Relaxed crystal structures

Ca3FeO6 (R-3), relaxed in r2SCAN:
{"group": "R-3", "cell": {"a": 9.257, "c": 10.64}, "sites": [["Ca", "18f", 0.0403, 0.2687, 0.201], ["Fe", "3a", 0, 0, 0], ["Fe", "3b", 0, 0, 0.5], ["O", "18f", 0.0264, 0.1749, 0.8997], ["O", "18f", 0.0277, 0.1791, 0.4045]]}

Sr3RuO6 (R-3), relaxed in r2SCAN:
{"group": "R-3", "cell": {"a": 9.815, "c": 11.335}, "sites": [["Sr", "18f", 0.0414, 0.2696, 0.2021], ["Ru", "3a", 0, 0, 0], ["Ru", "3b", 0, 0, 0.5], ["O", "18f", 0.0266, 0.1728, 0.9018], ["O", "18f", 0.0255, 0.1755, 0.406]]}

Mg3FeO6 (P1), relaxed in r2SCAN:
{"group": "P1", "cell": {"a": 5.851, "b": 5.919, "c": 5.932, "alpha": 91.38, "beta": 90.76, "gamma": 92.8}, "sites": [["Mg", "1a", 0, 0, 0], ["Mg", "1a", 0.1235, 0.1536, 0.5268], ["Mg", "1a", 0.308, 0.517, 0.193], ["Mg", "1a", 0.4987, 0.8137, 0.7165], ["Mg", "1a", 0.6428, 0.3423, 0.8316], ["Mg", "1a", 0.8387, 0.6367, 0.3492], ["Fe", "1a", 0.0718, 0.5781, 0.7711], ["Fe", "1a", 0.5544, 0.0905, 0.2513], ["O", "1a", 0.0203, 0.6651, 0.0641], ["O", "1a", 0.1247, 0.4937, 0.473], ["O", "1a", 0.1631, 0.8788, 0.7164], ["O", "1a", 0.2589, 0.1394, 0.1956], ["O", "1a", 0.368, 0.5313, 0.8604], ["O", "1a", 0.495, 0.1784, 0.5515], ["O", "1a", 0.5048, 0.8018, 0.3527], ["O", "1a", 0.6266, 0.0203, 0.9656], ["O", "1a", 0.6322, 0.3834, 0.2127], ["O", "1a", 0.7771, 0.6303, 0.6842], ["O", "1a", 0.8481, 0.0053, 0.3357], ["O", "1a", 0.9796, 0.2835, 0.8148]]}

Ca3RuO6 (R-3), relaxed in r2SCAN:
{"group": "R-3", "cell": {"a": 9.33, "c": 10.862}, "sites": [["Ca", "18f", 0.0423, 0.2693, 0.2023], ["Ru", "3a", 0, 0, 0], ["Ru", "3b", 0, 0, 0.5], ["O", "18f", 0.027, 0.1791, 0.8964], ["O", "18f", 0.0265, 0.1843, 0.4032]]}

Ba3RuO6 (R-3), relaxed in r2SCAN:
{"group": "R-3", "cell": {"a": 10.314, "c": 11.823}, "sites": [["Ba", "18f", 0.0408, 0.2697, 0.2024], ["Ru", "3a", 0, 0, 0], ["Ru", "3b", 0, 0, 0.5], ["O", "18f", 0.0261, 0.1657, 0.906], ["O", "18f", 0.0228, 0.1663, 0.4091]]}

Ca3FeO6 (R-3), relaxed in r2SCANh:
{"group": "R-3", "cell": {"a": 9.226, "c": 10.669}, "sites": [["Ca", "18f", 0.0406, 0.2689, 0.2021], ["Fe", "3a", 0, 0, 0], ["Fe", "3b", 0, 0, 0.5], ["O", "18f", 0.0261, 0.1738, 0.9001], ["O", "18f", 0.0264, 0.1785, 0.4049]]}
